Relaxed structures: Cd3F2Br4

Films of Cd3F2Br4 with (100) faces were cut to different thicknesses. Each has the bulk's composition, and bare surfaces. Indices refer to the conventional cell of the ordered crystal (I4/mmm). The in-plane lattice was held at the bulk's, and all atoms relaxed.

The (100) surface of Cd3F2Br4 (I4/mmm), 4.0 Å film, relaxed in PBEsol (GPAW):
9
Lattice="7.9167 0 0 0 8.4686 0 0 0 16.7399" pbc="T T F"
Br 2.018 0 6.554
Br 5.899 0 6.554
Cd 0 0 8.37
Cd 3.958 0 8.37
F 0 2.314 8.37
Cd 0 4.234 8.37
F 0 6.154 8.37
Br 2.018 0 10.186
Br 5.899 0 10.186

The (100) surface of Cd3F2Br4 (I4/mmm), 7.9 Å film, relaxed in PBEsol (GPAW):
18
Lattice="7.9167 0 0 0 8.4686 0 0 0 20.6983" pbc="T T F"
Br 2.05 0 6.24
Br 5.866 0 6.24
Cd 0 0 7.897
Cd 3.958 0 8.004
F 0 2.271 8.14
F 0 6.198 8.14
Cd 0 4.234 8.84
Br 2.074 0 9.944
Br 5.842 0 9.944
Br 1.884 4.234 10.754
Br 6.033 4.234 10.754
Cd 3.958 0 11.858
F 3.958 1.963 12.558
F 3.958 6.505 12.558
Cd 0 4.234 12.694
Cd 3.958 4.234 12.802
Br 1.908 4.234 14.458
Br 6.009 4.234 14.458

The (100) surface of Cd3F2Br4 (I4/mmm), 11.9 Å film, relaxed in PBEsol (GPAW):
27
Lattice="7.9167 0 0 0 8.4686 0 0 0 24.6566" pbc="T T F"
Br 2.086 0 6.507
Br 5.831 0 6.507
Cd 0 0 8.131
F 0 2.255 8.073
F 0 6.214 8.073
Cd 3.958 0 8.326
Cd 0 4.234 8.528
Br 2.06 0 10.221
Br 5.856 0 10.221
Br 1.886 4.234 10.471
Br 6.03 4.234 10.471
Cd 3.958 0 12.328
F 3.958 2.138 12.328
Cd 0 4.234 12.328
Cd 3.958 4.234 12.328
F 3.958 6.331 12.328
Br 1.886 4.234 14.186
Br 6.03 4.234 14.186
Br 2.06 0 14.436
Br 5.856 0 14.436
Cd 0 4.234 16.129
Cd 3.958 0 16.331
Cd 0 0 16.526
F 0 2.255 16.583
F 0 6.214 16.583
Br 2.086 0 18.15
Br 5.831 0 18.15

The (100) surface of Cd3F2Br4 (I4/mmm), 15.8 Å film, relaxed in PBEsol (GPAW):
36
Lattice="7.9167 0 0 0 8.4686 0 0 0 28.6149" pbc="T T F"
Br 2.056 0 6.308
Br 5.86 0 6.308
Cd 0 0 7.962
Cd 3.958 0 8.086
F 0 2.268 8.119
F 0 6.201 8.119
Cd 0 4.234 8.739
Br 2.082 0 10.015
Br 5.835 0 10.015
Br 1.861 4.234 10.682
Br 6.055 4.234 10.682
Cd 3.958 0 12.01
F 3.958 2.114 12.357
F 3.958 6.355 12.357
Cd 0 4.234 12.589
Cd 3.958 4.234 12.604
Br 2.062 0 14.201
Br 5.854 0 14.201
Br 1.896 4.234 14.414
Br 6.021 4.234 14.414
Cd 0 0 16.011
Cd 3.958 0 16.026
F 0 2.12 16.258
F 0 6.348 16.258
Cd 0 4.234 16.605
Br 2.097 0 17.933
Br 5.82 0 17.933
Br 1.877 4.234 18.6
Br 6.04 4.234 18.6
Cd 3.958 0 19.876
F 3.958 1.966 20.496
Cd 0 4.234 20.529
F 3.958 6.502 20.496
Cd 3.958 4.234 20.653
Br 1.902 4.234 22.307
Br 6.015 4.234 22.307
